Relaxed surfaces of Al3NiMg (P4/mmm)

Miller indices refer to the conventional cell with roughly a = 2.9 Å, c = 18.0 Å. A slab's termination, or an adsorbate's site, needn't be the most stable one. Unless it was free, the lattice is the bulk crystal's, which may come from another functional.

A (001) slab (6 Al, 2 Mg and 2 Ni atoms), relaxed in r2SCAN with the first 4 atoms held:
10
Lattice="2.8704 0 0 0 2.8704 0 0 0 30.6547" pbc="T T F"
Mg 1.435 1.435 13.367
Al 0 0 15.573
Ni 1.435 1.435 17.016
Al 0 0 18.431
Al 0 0 7.188
Al 1.435 1.435 9.16
Al 0 0 11.136
Ni 1.435 1.435 19.881
Al 0 0 21.29
Mg 1.435 1.435 23.483

A (105) slab (30 Al, 10 Mg and 10 Ni atoms), relaxed in r2SCAN:
50
Lattice="2.8704 0 0 0 23.4746 0 0 0 24.4541" pbc="T T F"
Al 0 2.188 7.207
Mg 1.435 4.855 7.25
Al 0 7.449 7.627
Ni 1.435 0.303 7.713
Al 1.435 9.871 7.683
Al 0 12.344 7.712
Mg 1.435 15.24 7.734
Al 0 21.761 7.762
Al 0 17.848 8.133
Ni 1.435 19.812 8.131
Al 0 0.514 9.622
Mg 1.435 3.137 9.706
Al 0 5.737 9.897
Ni 1.435 22.001 9.853
Al 1.435 8.163 9.956
Al 0 10.644 9.988
Al 0 19.996 10.04
Mg 1.435 13.365 10.113
Ni 1.435 17.981 10.24
Al 0 15.983 10.349
Al 0 22.228 11.86
Mg 1.435 1.395 12.048
Ni 1.435 20.211 12.054
Al 0 4.047 12.195
Al 1.435 6.473 12.227
Al 0 18.21 12.227
Al 0 8.899 12.259
Mg 1.435 11.55 12.406
Ni 1.435 16.209 12.4
Al 0 14.192 12.594
Al 0 20.437 14.105
Ni 1.435 18.439 14.214
Mg 1.435 23.055 14.341
Al 0 16.424 14.414
Al 0 2.302 14.466
Al 1.435 4.783 14.498
Al 0 7.209 14.557
Ni 1.435 14.419 14.601
Mg 1.435 9.808 14.748
Al 0 12.431 14.832
Ni 1.435 16.608 16.323
Al 0 18.572 16.321
Al 0 0.602 16.742
Ni 1.435 12.642 16.741
Al 0 14.659 16.692
Mg 1.435 21.18 16.72
Al 1.435 3.074 16.772
Al 0 5.496 16.828
Mg 1.435 8.09 17.204
Al 0 10.757 17.247
